Relaxed point defects in SnGe9 (I-4)

Each is one defect in a periodic cell, named by the atoms that it adds and removes. Nearby atoms may have rearranged, and its site needn't be the most stable one. Unless it was free, the lattice is the bulk crystal's, which may come from another functional.

One interstitial Sn atom (Ge45Sn6, charge -3, atomic moments summing to 0.5 μB), loosely relaxed in r2SCAN+rVV10:
51
Lattice="0 9.0771 -5.746 9.0771 0 -5.746 -4.5386 -4.5386 -8.619" pbc="T T T"
Sn 4.563 4.594 -19.951
Ge 3.577 1.687 -17.408
Ge 5.458 2.53 -16.177
Ge -0.037 4.564 -15.87
Ge 1.938 0.955 -15.748
Sn 4.53 4.444 -14.701
Ge 2.812 -0.894 -14.399
Ge 0.967 2.796 -14.449
Ge 0.984 -1.856 -13.053
Ge -0.911 1.913 -13.115
Ge 4.622 0 -12.983
Ge 2.83 3.527 -13.007
Ge -2.523 5.553 -12.82
Ge 6.977 5.786 -12.15
Ge 2.122 5.451 -11.756
Ge -1.682 3.639 -11.561
Ge 5.555 -1.711 -11.503
Sn 0.033 0.047 -11.536
Ge 3.688 1.753 -11.53
Ge 1.773 -3.482 -11.41
Ge 5.451 7.451 -11.36
Ge 7.321 3.548 -11.281
Ge 0.374 4.488 -10.415
Ge 3.641 -2.526 -10.181
Ge 5.453 2.621 -10.06
Ge 3.596 6.546 -10.1
Ge 1.938 0.948 -9.986
Ge -1.768 -0.948 -9.905
Ge 7.159 8.275 -9.829
Sn -0.011 6.808 -9.227
Ge -2.758 0.974 -8.755
Ge 0.996 2.833 -8.727
Ge -2.078 4.967 -8.665
Ge -0.755 -2.737 -8.575
Ge 2.817 -0.871 -8.625
Ge 6.375 0.911 -8.609
Sn 4.546 4.609 -8.645
Ge 2.513 8.086 -8.484
Ge -1.274 2.704 -7.791
Ge 1.042 -1.787 -7.196
Ge 4.587 0.035 -7.174
Ge 8.2 1.854 -7.236
Ge 2.676 3.609 -7.121
Ge 0.128 6.786 -6.652
Sn 0.057 0.501 -6.147
Ge 3.649 1.822 -5.75
Ge 1.763 5.325 -5.649
Ge -1.733 -0.608 -4.496
Ge 1.935 0.874 -4.252
Ge 0.1 4.312 -4.163
Ge 1.07 2.625 -2.753
